Relaxed surfaces of TiV5C3 (C2/m)

Miller indices refer to the conventional cell with roughly a = 9.1 Å, b = 6.7 Å, c = 7.5 Å, beta = 115.0°. A slab's termination, or an adsorbate's site, needn't be the most stable one. Unless it was free, the lattice is the bulk crystal's, which may come from another functional.

A (10-1) slab with N added as an adsorbate (18 C, 1 N, 6 Ti and 30 V atoms), relaxed in r2SCAN with the first 33 atoms held:
55
Lattice="6.6644 0 0 0 8.9851 0 0 0 24.3067" pbc="T T F"
Ti 0 7.333 6.125
V 0 1.669 6.264
V 0 4.502 6.302
C 0 0.015 7.272
C 3.332 4.48 7.292
C 3.332 1.464 7.424
C 3.332 7.488 7.415
V 2.014 2.979 7.518
V 4.65 2.979 7.518
C 0 3.073 7.552
C 0 5.948 7.562
V 2.016 5.976 7.57
V 4.649 5.976 7.57
V 2.011 8.962 7.673
V 4.653 8.962 7.673
V 0 7.517 8.834
Ti 0 1.475 8.878
V 0 4.487 8.931
V 3.332 1.494 9.534
Ti 3.332 4.465 9.473
V 3.332 7.472 9.535
C 0 7.474 10.849
V 1.347 8.974 10.849
V 5.317 8.974 10.849
C 3.332 0.01 10.886
C 0 1.486 10.903
C 3.332 2.962 10.92
V 1.344 5.979 10.903
C 3.332 5.979 10.903
V 5.32 5.979 10.903
V 1.347 2.984 10.958
V 5.317 2.984 10.958
C 0 4.484 10.957
V 3.324 1.477 12.29
V 3.307 4.481 12.271
Ti 3.331 7.49 12.341
Ti 0.023 1.529 12.931
V 0.014 7.44 12.888
V 0.026 4.458 12.96
V 2.031 2.958 14.118
V 4.654 0.002 14.216
V 4.672 3.017 14.152
V 4.668 5.934 14.201
V 2.031 6.023 14.215
C 6.661 8.904 14.185
C 0.014 6.012 14.272
C 3.378 1.502 14.407
C 3.333 4.467 14.383
C 0.024 3.002 14.499
C 3.42 7.466 14.532
V 2.041 8.958 14.552
V 0.147 1.284 15.585
V 0.2 7.549 15.577
Ti 0.048 4.616 15.669
N 1.068 8.942 16.407

A (10-1) slab with N added as an adsorbate (18 C, 1 N, 6 Ti and 30 V atoms), relaxed in r2SCAN with the first 33 atoms held:
55
Lattice="6.6644 0 0 0 8.9851 0 0 0 24.3067" pbc="T T F"
Ti 0 7.333 6.125
V 0 1.669 6.264
V 0 4.502 6.302
C 0 0.015 7.272
C 3.332 4.48 7.292
C 3.332 1.464 7.424
C 3.332 7.488 7.415
V 2.014 2.979 7.518
V 4.65 2.979 7.518
C 0 3.073 7.552
C 0 5.948 7.562
V 2.016 5.976 7.57
V 4.649 5.976 7.57
V 2.011 8.962 7.673
V 4.653 8.962 7.673
V 0 7.517 8.834
Ti 0 1.475 8.878
V 0 4.487 8.931
V 3.332 1.494 9.534
Ti 3.332 4.465 9.473
V 3.332 7.472 9.535
C 0 7.474 10.849
V 1.347 8.974 10.849
V 5.317 8.974 10.849
C 3.332 0.01 10.886
C 0 1.486 10.903
C 3.332 2.962 10.92
V 1.344 5.979 10.903
C 3.332 5.979 10.903
V 5.32 5.979 10.903
V 1.347 2.984 10.958
V 5.317 2.984 10.958
C 0 4.484 10.957
V 3.332 1.47 12.277
V 3.333 4.485 12.27
Ti 3.332 7.497 12.327
Ti 0 1.533 12.935
V 0 7.436 12.886
V 6.664 4.454 12.962
V 2.006 2.998 14.139
V 4.657 2.998 14.14
V 2.012 5.978 14.21
V 4.652 5.978 14.21
C 0 8.894 14.214
V 2.022 8.979 14.204
V 4.641 8.979 14.203
C 0 6.003 14.282
C 3.332 1.515 14.382
C 3.332 4.471 14.388
C 0 3 14.548
C 3.332 7.468 14.492
V 0 1.198 15.623
V 6.663 7.581 15.619
Ti 0 4.626 15.685
N 6.661 8.893 16.828

A (10-1) slab with N added as an adsorbate (18 C, 1 N, 6 Ti and 30 V atoms), relaxed in r2SCAN with the first 33 atoms held:
55
Lattice="6.6644 0 0 0 8.9851 0 0 0 24.3067" pbc="T T F"
Ti 0 7.333 6.125
V 0 1.669 6.264
V 0 4.502 6.302
C 0 0.015 7.272
C 3.332 4.48 7.292
C 3.332 1.464 7.424
C 3.332 7.488 7.415
V 2.014 2.979 7.518
V 4.65 2.979 7.518
C 0 3.073 7.552
C 0 5.948 7.562
V 2.016 5.976 7.57
V 4.649 5.976 7.57
V 2.011 8.962 7.673
V 4.653 8.962 7.673
V 0 7.517 8.834
Ti 0 1.475 8.878
V 0 4.487 8.931
V 3.332 1.494 9.534
Ti 3.332 4.465 9.473
V 3.332 7.472 9.535
C 0 7.474 10.849
V 1.347 8.974 10.849
V 5.317 8.974 10.849
C 3.332 0.01 10.886
C 0 1.486 10.903
C 3.332 2.962 10.92
V 1.344 5.979 10.903
C 3.332 5.979 10.903
V 5.32 5.979 10.903
V 1.347 2.984 10.958
V 5.317 2.984 10.958
C 0 4.484 10.957
V 3.338 1.479 12.27
V 3.369 4.484 12.289
Ti 3.343 7.491 12.34
Ti 6.654 1.495 12.915
V 6.632 7.491 12.895
V 6.616 4.425 12.975
V 1.995 2.971 14.138
V 4.642 3.022 14.128
C 0.014 6.002 14.176
V 2.016 5.965 14.158
V 2.002 0.029 14.252
V 4.643 8.939 14.251
C 6.661 8.901 14.284
C 3.331 1.506 14.369
C 3.289 4.471 14.424
C 6.647 2.947 14.509
V 4.622 6.011 14.537
C 3.251 7.484 14.529
V 6.626 1.322 15.537
V 6.441 7.385 15.586
Ti 6.577 4.632 15.729
N 5.521 6.049 16.398

A (10-1) slab with S added as an adsorbate (18 C, 1 S, 6 Ti and 30 V atoms), relaxed in r2SCAN with the first 33 atoms held:
55
Lattice="6.6644 0 0 0 8.9851 0 0 0 24.3067" pbc="T T F"
Ti 0 7.333 6.125
V 0 1.669 6.264
V 0 4.502 6.302
C 0 0.015 7.272
C 3.332 4.48 7.292
C 3.332 1.464 7.424
C 3.332 7.488 7.415
V 2.014 2.979 7.518
V 4.65 2.979 7.518
C 0 3.073 7.552
C 0 5.948 7.562
V 2.016 5.976 7.57
V 4.649 5.976 7.57
V 2.011 8.962 7.673
V 4.653 8.962 7.673
V 0 7.517 8.834
Ti 0 1.475 8.878
V 0 4.487 8.931
V 3.332 1.494 9.534
Ti 3.332 4.465 9.473
V 3.332 7.472 9.535
C 0 7.474 10.849
V 1.347 8.974 10.849
V 5.317 8.974 10.849
C 3.332 0.01 10.886
C 0 1.486 10.903
C 3.332 2.962 10.92
V 1.344 5.979 10.903
C 3.332 5.979 10.903
V 5.32 5.979 10.903
V 1.347 2.984 10.958
V 5.317 2.984 10.958
C 0 4.484 10.957
V 3.352 1.475 12.279
V 3.354 4.484 12.268
Ti 3.34 7.492 12.34
Ti 6.635 1.515 12.937
V 6.645 7.463 12.885
V 6.648 4.443 12.964
V 1.995 3.007 14.136
V 4.636 2.983 14.116
V 2.011 0.009 14.209
V 2 5.946 14.199
V 4.632 6.008 14.242
C 6.65 6.004 14.216
C 0.008 8.889 14.25
C 3.305 1.514 14.38
C 3.325 4.466 14.382
V 4.631 8.962 14.437
C 6.642 3.002 14.533
C 3.259 7.464 14.525
V 6.602 1.309 15.564
V 6.547 7.452 15.557
Ti 6.64 4.666 15.672
S 5.421 8.908 16.926

A (10-1) slab with S added as an adsorbate (18 C, 1 S, 6 Ti and 30 V atoms), relaxed in r2SCAN with the first 33 atoms held:
55
Lattice="6.6644 0 0 0 8.9851 0 0 0 24.3067" pbc="T T F"
Ti 0 7.333 6.125
V 0 1.669 6.264
V 0 4.502 6.302
C 0 0.015 7.272
C 3.332 4.48 7.292
C 3.332 1.464 7.424
C 3.332 7.488 7.415
V 2.014 2.979 7.518
V 4.65 2.979 7.518
C 0 3.073 7.552
C 0 5.948 7.562
V 2.016 5.976 7.57
V 4.649 5.976 7.57
V 2.011 8.962 7.673
V 4.653 8.962 7.673
V 0 7.517 8.834
Ti 0 1.475 8.878
V 0 4.487 8.931
V 3.332 1.494 9.534
Ti 3.332 4.465 9.473
V 3.332 7.472 9.535
C 0 7.474 10.849
V 1.347 8.974 10.849
V 5.317 8.974 10.849
C 3.332 0.01 10.886
C 0 1.486 10.903
C 3.332 2.962 10.92
V 1.344 5.979 10.903
C 3.332 5.979 10.903
V 5.32 5.979 10.903
V 1.347 2.984 10.958
V 5.317 2.984 10.958
C 0 4.484 10.957
V 3.332 1.471 12.274
V 3.332 4.486 12.273
Ti 3.332 7.496 12.328
Ti 0 1.518 12.942
V 0 7.463 12.889
V 0 4.438 12.965
V 2.008 2.997 14.135
V 4.657 2.997 14.135
V 2.019 0.001 14.206
V 4.645 0.001 14.206
C 0 5.995 14.216
V 2.014 5.984 14.224
V 4.651 5.984 14.224
C 0 8.881 14.267
C 3.332 1.515 14.37
C 3.332 4.472 14.395
C 3.332 7.48 14.492
C 0 2.998 14.556
V 0 1.265 15.587
V 0 7.457 15.582
Ti 0 4.67 15.68
S 0 8.868 17.352

A (10-1) slab with S added as an adsorbate (18 C, 1 S, 6 Ti and 30 V atoms), relaxed in r2SCAN with the first 33 atoms held:
55
Lattice="6.6644 0 0 0 8.9851 0 0 0 24.3067" pbc="T T F"
Ti 0 7.333 6.125
V 0 1.669 6.264
V 0 4.502 6.302
C 0 0.015 7.272
C 3.332 4.48 7.292
C 3.332 1.464 7.424
C 3.332 7.488 7.415
V 2.014 2.979 7.518
V 4.65 2.979 7.518
C 0 3.073 7.552
C 0 5.948 7.562
V 2.016 5.976 7.57
V 4.649 5.976 7.57
V 2.011 8.962 7.673
V 4.653 8.962 7.673
V 0 7.517 8.834
Ti 0 1.475 8.878
V 0 4.487 8.931
V 3.332 1.494 9.534
Ti 3.332 4.465 9.473
V 3.332 7.472 9.535
C 0 7.474 10.849
V 1.347 8.974 10.849
V 5.317 8.974 10.849
C 3.332 0.01 10.886
C 0 1.486 10.903
C 3.332 2.962 10.92
V 1.344 5.979 10.903
C 3.332 5.979 10.903
V 5.32 5.979 10.903
V 1.347 2.984 10.958
V 5.317 2.984 10.958
C 0 4.484 10.957
V 3.333 1.48 12.273
V 3.333 4.49 12.278
Ti 3.332 7.489 12.322
Ti 6.663 1.502 12.918
V 6.663 7.467 12.898
V 6.662 4.438 12.976
V 2.006 2.988 14.139
V 4.655 2.987 14.139
V 2.018 5.968 14.158
V 4.644 5.968 14.159
C 6.662 8.904 14.239
C 6.663 6.009 14.296
V 2.01 8.971 14.263
V 4.651 8.972 14.264
C 3.33 1.5 14.38
C 3.331 4.463 14.393
C 6.663 2.929 14.538
C 3.331 7.472 14.479
V 6.66 1.278 15.543
V 6.664 7.454 15.601
Ti 6.663 4.621 15.745
S 6.658 6.202 17.449

A (310) slab (30 C, 10 Ti and 50 V atoms), relaxed in r2SCAN with the first 30 atoms held:
90
Lattice="7.4349 0 0 1.9214 10.8115 0 0 0 26.4251" pbc="T T F"
V 1.146 3.272 11.404
V 6.755 5.426 11.425
V 2.449 9.025 11.414
V 7.435 10.488 11.43
Ti 3.642 1.836 11.46
V 4.368 6.897 11.455
V 1.146 0.778 12.432
Ti 1.872 5.838 12.427
V 6.193 2.249 12.462
V 4.368 4.402 12.483
V 7.435 7.998 12.456
V 4.986 9.461 12.473
C 0.595 2.557 13.21
C 3.717 6.162 13.213
C 7.435 6.162 13.213
C 3.094 9.744 13.16
C 6.84 9.767 13.215
C 4.341 2.58 13.265
V 3.067 7.922 13.942
V 4.368 0.735 13.993
V 2.449 2.863 13.952
V 7.435 4.326 13.969
Ti 5.563 6.486 13.998
V 8.677 10.075 13.963
V 7.435 1.836 14.995
V 4.986 3.299 15.011
V 3.067 5.427 14.97
V 8.115 6.898 15
V 6.289 9.052 15.021
Ti 3.793 10.488 14.965
Ti 7.407 6.964 7.539
V 6.963 2.307 7.692
V 5.89 9.496 7.831
V 3.166 10.801 7.757
V 4.399 3.48 7.885
V 2.742 5.878 7.864
C 1.784 7.748 7.937
C 6.649 0.387 7.954
C 3.112 0.566 8.018
C 2.396 3.99 8.023
C 6.232 4.212 7.992
C 5.459 7.611 8.018
V 8.361 9.373 8.749
V 4.883 1.01 8.83
V 2.214 2.206 8.837
V 8.006 4.453 8.87
V 5.383 5.843 8.909
Ti 3.594 8.189 8.858
Ti 7.402 1.06 9.922
V 3.086 4.764 9.934
V 8.643 6.913 9.885
V 4.445 10.568 9.932
V 5.649 3.37 9.958
V 6.168 8.332 9.964
C 1.794 1.512 10.688
C 5.523 1.526 10.691
C 1.182 5.099 10.653
C 4.911 5.107 10.712
C 8.026 8.717 10.651
C 4.325 8.752 10.73
C 3.719 0 15.737
C 3.11 3.572 15.695
C 2.524 7.217 15.713
C 9.347 10.798 15.734
C 6.844 3.607 15.774
C 6.253 7.225 15.772
Ti 5.547 0.453 16.503
V 2.99 1.757 16.493
V 1.267 3.992 16.461
V 6.226 5.411 16.541
V 4.349 7.56 16.491
V 1.786 8.954 16.467
V 2.052 6.481 17.516
V 0.631 0.503 17.595
Ti 3.841 4.135 17.567
V 6.863 7.871 17.555
V 5.221 10.118 17.588
V 6.509 2.951 17.676
C 2.401 0.947 18.407
C 1.976 4.713 18.407
C 8.637 8.112 18.433
C 5.039 8.334 18.402
C 6.3 1.126 18.471
C 5.65 4.576 18.488
V 3.036 8.844 18.54
V 1.545 2.828 18.594
V 4.692 6.446 18.561
V 4.269 1.523 18.668
V 7.907 10.017 18.733
Ti 7.462 5.36 18.886

A (112) slab (30 C, 10 Ti and 50 V atoms), relaxed in r2SCAN with the first 30 atoms held:
90
Lattice="5.6349 0 0 -0.2882 14.2949 0 0 0 26.3754" pbc="T T F"
Ti -0.017 0.98 11.381
V 2.808 1.395 11.426
V 5.487 5.755 11.415
V 2.637 6.241 11.391
V 5.396 10.524 11.401
V 2.58 10.967 11.409
V 1.554 3.8 12.427
V 4.232 8.16 12.416
V 4.173 12.883 12.433
V 1.356 13.326 12.442
V 4.404 3.314 12.452
Ti 1.423 8.575 12.462
C 0 0 13.188
C 2.773 2.379 13.189
C -0.046 4.733 13.169
C 2.673 7.147 13.188
C 5.393 9.562 13.206
C 2.574 11.916 13.187
V 3.99 0.969 13.934
V 1.174 1.412 13.942
Ti 3.924 5.72 13.914
V 3.793 10.495 13.948
V 0.943 10.981 13.924
V 1.114 6.135 13.959
V 2.538 12.9 14.949
V 2.767 3.328 14.966
V -0.05 3.771 14.975
V 2.71 8.053 14.985
V -0.14 8.54 14.96
Ti 5.364 13.315 14.995
Ti 4.849 13.756 7.636
V 2.079 3.247 7.679
V 4.979 3.967 7.767
V 2.153 7.896 7.832
V 4.88 8.665 7.769
V 2.016 12.796 7.834
C 3.093 4.901 7.949
C 0.091 11.944 7.941
C 3.183 0.194 8.015
C 0.303 2.242 7.967
C 0.273 7.027 8
C 3.092 9.607 7.992
V 1.322 5.575 8.819
V 4.148 6.348 8.828
Ti 1.27 10.414 8.752
V 4.083 11.166 8.761
V 1.518 0.946 8.926
V 4.189 1.647 8.857
V 0.348 3.336 9.886
Ti 3.178 3.917 9.944
V 0.291 8.084 9.903
V 3.099 8.654 9.938
V 0.267 12.818 9.93
V 3.012 13.384 9.912
C 1.392 9.566 10.648
C 4.193 11.934 10.645
C 4.361 2.425 10.692
C 1.439 4.8 10.692
C 4.26 7.177 10.664
C 1.367 14.271 10.677
C 3.98 0.024 15.698
C 1.153 2.361 15.73
C 3.955 4.729 15.727
C 1.087 7.117 15.711
C 3.907 9.495 15.684
C 0.986 11.87 15.684
V 5.08 1.477 16.446
V 2.247 5.641 16.438
Ti 2.168 10.378 16.431
V 2.334 0.911 16.464
V 5.055 6.211 16.473
V 4.998 10.959 16.489
V 3.828 13.349 17.45
V 1.199 7.947 17.548
V 1.158 12.648 17.519
V 1.264 3.129 17.614
Ti 4.077 3.88 17.624
V 4.025 8.72 17.556
C 5.256 2.351 18.435
C 2.254 4.688 18.384
C 5.074 7.268 18.376
C 2.254 9.393 18.427
C 5.044 12.053 18.408
C 2.164 14.101 18.36
V 3.331 1.499 18.541
V 3.194 6.399 18.543
V 0.467 5.63 18.606
V 0.367 10.328 18.609
Ti 0.497 0.539 18.74
V 3.267 11.048 18.697

A (10-1) slab (24 C, 8 Ti and 40 V atoms), relaxed in r2SCAN:
72
Lattice="6.6644 0 0 0 8.9851 0 0 0 27.7141" pbc="T T F"
Ti 0 7.324 7.372
V 0 1.671 7.51
V 0 4.509 7.547
C 0 0.011 8.509
C 3.332 4.476 8.535
C 3.332 1.463 8.669
C 3.332 7.489 8.658
V 2.015 2.975 8.766
V 4.649 2.975 8.766
C 0 3.076 8.793
C 0 5.953 8.814
V 2.016 5.973 8.821
V 4.648 5.973 8.821
V 2.011 8.964 8.926
V 4.653 8.964 8.926
Ti 0 1.475 10.119
V 0 7.518 10.095
V 0 4.487 10.175
Ti 3.332 4.458 10.72
V 3.332 1.498 10.783
V 3.332 7.466 10.775
C 3.332 0.026 12.131
C 0 1.487 12.143
C 3.332 5.966 12.148
C 0 7.476 12.119
V 1.346 8.974 12.084
V 5.318 8.974 12.084
V 1.346 2.98 12.19
C 3.332 2.951 12.187
V 5.318 2.98 12.19
C 0 4.482 12.185
V 1.343 5.982 12.153
V 5.321 5.982 12.153
V 3.332 1.473 13.55
V 3.332 4.472 13.522
Ti 3.332 7.499 13.536
Ti 0 1.452 14.178
V 0 4.479 14.192
V 0 7.478 14.164
C 3.332 4.469 15.529
C 0 6 15.527
V 1.986 5.971 15.524
V 4.678 5.971 15.524
C 3.332 1.475 15.595
C 0 2.985 15.566
V 1.989 2.969 15.561
V 4.675 2.969 15.561
C 3.332 7.464 15.571
C 0 8.925 15.583
V 1.986 8.962 15.63
V 4.678 8.962 15.63
V 0 1.485 16.939
V 0 7.453 16.931
Ti 0 4.493 16.994
V 3.332 4.464 17.539
V 3.332 1.433 17.62
Ti 3.332 7.476 17.595
V 1.321 8.972 18.788
V 5.343 8.972 18.788
V 1.316 2.978 18.893
C 3.332 2.998 18.9
V 5.348 2.978 18.893
C 3.332 5.875 18.921
V 1.317 5.976 18.948
V 5.347 5.976 18.948
C 0 7.488 19.045
C 0 1.462 19.056
C 0 4.475 19.179
C 3.332 8.94 19.205
V 3.332 4.442 20.167
V 3.332 7.28 20.204
Ti 3.332 1.627 20.342

A (31-3) slab (30 C, 10 Ti and 50 V atoms), relaxed in r2SCAN with the first 33 atoms held:
90
Lattice="8.9851 0 0 -3.0064 10.5613 0 0 0 25.5373" pbc="T T F"
Ti 7.506 4.697 10.846
V 1.468 4.702 10.86
V 4.478 4.704 10.865
V 5.972 10.365 10.999
V -0.027 10.403 11.109
V 2.972 10.386 11.053
C -0.065 8.521 11.737
C 2.972 8.507 11.694
C 6.01 8.492 11.65
V 2.972 6.628 12.334
V 5.972 6.611 12.278
V -0.027 6.648 12.389
V 4.472 1.748 12.522
V 7.483 1.75 12.527
Ti 1.445 1.755 12.541
C -1.52 5.353 12.769
C 1.474 5.354 12.773
C 4.47 5.351 12.764
V -1.538 8.956 13.011
V 1.472 8.957 13.015
Ti 4.5 8.951 12.996
V 5.972 4.057 13.149
V 2.972 4.078 13.203
V -0.027 4.095 13.259
C 2.972 2.199 13.844
C 6.01 2.184 13.8
C -0.065 2.213 13.887
V 5.972 0.303 14.428
V -0.027 0.34 14.539
V 2.972 0.32 14.484
Ti -1.561 6.008 14.691
V 1.466 6.002 14.673
V 4.476 6.003 14.677
C 0.15 10.546 7.714
C 5.763 10.559 7.798
V -0.027 8.761 8.244
Ti 4.43 3.552 8.287
C -1.528 7.417 8.329
C 1.515 7.503 8.31
V 5.96 8.772 8.335
Ti 1.494 0.881 8.434
V 7.495 3.505 8.426
V 1.52 3.801 8.37
C 4.46 7.483 8.379
V 3.009 8.865 8.377
V 4.554 0.653 8.727
V 7.358 0.817 8.68
V 0.009 6.223 8.92
V 2.975 6.225 8.953
V 5.953 6.226 8.994
C 5.961 4.241 9.432
C 0.035 4.266 9.457
C 2.97 4.284 9.53
V -0.004 2.421 10.32
V 2.981 2.429 10.35
V 5.967 2.444 10.4
V -1.501 7.916 10.414
V 4.47 7.906 10.438
Ti 1.445 7.99 10.402
C 1.487 1.068 10.536
C 7.481 1.083 10.633
C 4.473 1.091 10.653
C -1.533 9.615 14.887
C 1.472 9.616 14.888
C 4.451 9.636 14.976
V 1.48 2.711 15.131
Ti 4.501 2.718 15.143
V 7.439 2.768 15.116
V -0.031 8.273 15.175
V 2.956 8.277 15.2
V 5.958 8.297 15.241
C 2.981 6.416 16.007
C 5.905 6.433 16.068
C -0.019 6.454 16.109
V -0.002 4.461 16.56
V 2.959 4.467 16.595
V 5.964 4.477 16.623
V -1.487 10.27 16.729
V 1.39 10.046 16.821
Ti 4.445 9.888 17.023
V 0.004 1.843 17.113
V -1.579 7.245 17.073
V 2.943 1.824 17.185
C 1.473 3.195 17.161
C 4.451 3.231 17.239
C 7.5 3.232 17.18
V 4.435 6.926 17.158
V 5.97 1.938 17.29
Ti 1.521 7.099 17.253
C 5.816 0.143 17.83

A (13-1) slab (30 C, 10 Ti and 50 V atoms), relaxed in r2SCAN with the first 30 atoms held:
90
Lattice="8.9851 0 0 -0.0341 10.7517 0 0 0 24.6384" pbc="T T F"
C 0.031 4.229 10.534
C 2.941 4.316 10.505
C 5.979 4.272 10.52
V 2.972 7.929 10.744
V 8.958 7.986 10.728
V 5.972 7.875 10.764
Ti 4.451 2.964 10.946
V 1.504 2.95 10.951
V 7.479 2.945 10.952
C 1.498 1.028 11.577
C 4.493 1.033 11.576
C 7.487 1.037 11.574
V 1.472 9.872 12.199
Ti 4.5 9.853 12.205
V 7.447 9.868 12.2
V -0.007 4.832 12.423
V 2.979 4.942 12.387
V 5.979 4.888 12.407
C 2.972 8.545 12.632
C 6.01 8.501 12.646
C 8.92 8.588 12.617
V 5.985 1.506 12.84
V 3 1.395 12.876
V 0 1.45 12.856
Ti 1.445 7.237 13.058
V 4.472 7.218 13.064
V 7.483 7.222 13.063
C 1.486 5.305 13.688
C 4.48 5.309 13.686
C 7.477 5.301 13.689
C 1.482 3.388 7.717
C 4.445 3.165 7.918
C 7.487 3.179 7.941
Ti 1.543 1.437 8.128
C 5.962 0.021 8.283
C 0.021 0.057 8.284
V 4.481 1.305 8.26
V 7.478 1.336 8.33
V 5.956 6.838 8.31
V -0.014 6.879 8.307
V 2.982 6.907 8.309
C 2.992 10.725 8.289
V 0.011 4.131 8.536
V 2.961 4.175 8.517
V 5.957 4.076 8.556
Ti 7.458 9.447 8.763
V 1.463 9.536 8.919
V 4.474 9.478 8.911
C 1.479 7.519 9.379
C 4.469 7.494 9.395
C 7.464 7.482 9.376
V 5.982 0.457 10.342
Ti 7.505 5.648 10.329
V 1.468 5.669 10.297
V 4.477 5.669 10.312
V 0.006 0.426 10.361
V 3.002 0.415 10.354
V 4.484 3.399 14.434
V 7.462 3.414 14.429
Ti 1.553 3.41 14.457
V 5.982 8.983 14.61
V 2.967 9.071 14.568
V 8.931 9.074 14.58
C 5.961 2.086 14.749
C 3.039 2.003 14.754
C 8.977 2.078 14.753
V -0.003 5.831 14.94
V 2.984 5.906 14.914
V 5.974 5.888 14.9
V 1.483 0.686 15.093
V 4.512 0.661 15.054
Ti 7.472 0.678 15.068
C 1.475 9.527 15.893
C 4.465 9.494 15.884
C 7.452 9.51 15.951
V 4.474 7.449 16.422
V 1.442 7.496 16.413
V 0.045 2.581 16.615
Ti 7.453 7.508 16.638
V 3.125 2.048 16.68
V 5.812 2.256 16.669
V 7.458 4.748 16.796
Ti 4.407 4.692 16.996
V 1.439 4.836 16.975
C -0.007 6.131 17.009
C 5.927 6.104 16.974
C 2.924 6.183 16.974
V -0.006 10.113 16.987
V 2.992 10.144 16.986
V 5.913 10.141 16.996

A (010) slab (24 C, 8 Ti and 40 V atoms), relaxed in r2SCAN:
72
Lattice="7.4349 0 0 -3.592 8.2358 0 0 0 27.3945" pbc="T T F"
V 0 0 7.5
V -1.144 2.626 7.451
V 4.986 5.61 7.451
C -1.796 4.118 8.48
C 3.085 1.315 8.59
C 1.921 4.118 8.593
C 0.758 6.92 8.59
C -0.583 1.349 8.72
C 4.426 6.887 8.72
V 4.942 0.568 8.78
V 1.279 2.209 8.818
Ti 3.767 3.25 8.76
Ti 0.075 4.985 8.76
V 2.564 6.027 8.818
V -1.099 7.668 8.78
V -1.169 2.804 10.024
V 5.012 5.432 10.024
V 0 0 10.076
V 3.06 1.334 10.686
V 1.921 4.118 10.687
V 0.783 6.901 10.686
C 3.717 0 12.047
Ti 5.564 0.854 12.027
V 0.674 1.934 12.02
C 2.519 2.737 12.035
C -1.17 2.802 12.012
V 4.375 3.546 12.002
V -0.532 4.69 12.002
C 5.013 5.434 12.012
C 1.324 5.499 12.035
V 3.169 6.301 12.02
Ti -1.721 7.382 12.027
C 0 0 12.057
V 3.074 1.349 13.382
V 1.921 4.118 13.357
V 0.769 6.887 13.382
V 0 0 14.038
V -1.153 2.769 14.013
V 4.996 5.467 14.013
C -1.796 4.118 15.348
C 1.921 4.118 15.338
V 4.981 0.572 15.392
C 3.092 1.316 15.382
C -0.597 1.381 15.359
V 1.247 2.184 15.375
Ti 3.792 3.264 15.368
Ti 0.051 4.972 15.368
V 2.596 6.052 15.375
C 0.751 6.919 15.382
C 4.44 6.855 15.359
V -1.138 7.664 15.392
V 0 0 16.707
V -1.138 2.783 16.708
V 4.981 5.452 16.708
V 1.921 4.118 17.318
V 3.091 1.314 17.371
V 0.752 6.921 17.371
Ti 5.589 0.867 18.634
V 0.643 1.909 18.577
V 4.415 3.55 18.614
V -0.572 4.686 18.614
V 3.2 6.327 18.577
Ti -1.746 7.368 18.634
C 2.505 2.769 18.674
C 1.338 5.467 18.674
C 0 0 18.801
C -1.164 2.802 18.805
C 5.007 5.433 18.805
C 3.717 0 18.914
V 3.065 1.492 19.944
V 1.921 4.118 19.895
V 0.778 6.743 19.944

A (221) slab (30 C, 10 Ti and 50 V atoms), relaxed in r2SCAN with the first 27 atoms held:
90
Lattice="5.6349 0 0 -1.1294 16.2557 0 0 0 25.806" pbc="T T F"
V 1.114 5.062 10.9
V 2.58 10.526 10.905
V 4.043 15.988 10.907
C 3.941 3.006 11.805
C -0.242 8.444 11.836
C 1.36 13.824 11.774
V 1.133 0.95 12.71
V 2.71 6.279 12.703
V 4.173 11.741 12.705
Ti 3.958 1.295 12.944
V 2.296 3.514 12.917
C 1.079 5.109 12.918
V -0.14 6.721 12.909
V 3.793 8.922 12.929
C 2.574 10.534 12.919
V 1.356 12.129 12.92
Ti -0.305 14.348 12.893
C 4.079 15.949 12.919
V 5.115 3.902 13.132
V 0.943 9.364 13.134
V 2.52 14.693 13.127
C 3.895 7.199 14.001
C -0.288 12.637 14.032
C 2.293 1.819 14.064
V 1.073 5.117 14.933
V 2.538 10.581 14.938
V 4.116 15.91 14.931
C 1.517 5.434 7.595
C -0.866 15.802 8.037
Ti 3.803 14.064 8.08
C 2.834 2.087 8.307
C 4.306 7.518 8.257
C -0.114 12.918 8.262
V 4.564 3.032 8.394
V 0.078 8.867 8.367
V 1.72 3.787 8.557
V -0.011 6.011 8.602
Ti 1.535 11.695 8.611
V 0.771 14.677 8.584
V 4.13 0.534 8.723
V 1.199 1.053 8.72
V 2.738 6.392 8.668
V 3.188 9.147 8.755
V 4.333 11.428 8.78
C 0.001 4.216 9.514
C 1.395 9.755 9.483
C 2.648 15.006 9.509
V 0.048 13.086 10.44
V 2.796 2.153 10.481
V 4.246 7.606 10.453
Ti 3.919 4.716 10.612
Ti 1.396 7.937 10.636
V 2.84 13.32 10.581
C 1.167 0.949 10.71
V -0.07 2.518 10.677
C 2.685 6.339 10.695
V -0.216 10.165 10.724
C 4.163 11.751 10.732
V 1.302 15.619 10.816
V 2.416 0.094 15.147
C 5.099 3.908 15.136
C 0.966 9.323 15.144
C 2.499 14.732 15.145
V 0.7 2.302 15.199
V 3.879 5.511 15.159
Ti 2.253 7.733 15.183
Ti -0.249 10.954 15.23
V 3.721 13.143 15.15
V 3.47 2.704 15.394
V 5.037 8.064 15.375
V 0.888 13.521 15.372
C 0.806 0.573 16.263
C 2.231 5.968 16.33
C 3.686 11.453 16.327
V 0.416 6.506 17.049
V -0.334 14.959 17.011
V 4.947 4.059 17.127
V 2.6 14.591 17.139
V 0.933 9.275 17.167
V 3.692 9.649 17.231
Ti 4.706 1.047 17.258
Ti 2.09 4.143 17.282
V 1.997 11.861 17.306
V 2.067 1.471 17.425
V 3.569 6.808 17.469
V -0.806 12.579 17.475
C 3.555 2.735 17.617
C 5.001 8.142 17.583
C 0.962 13.548 17.588
C 2.17 10.194 18.249
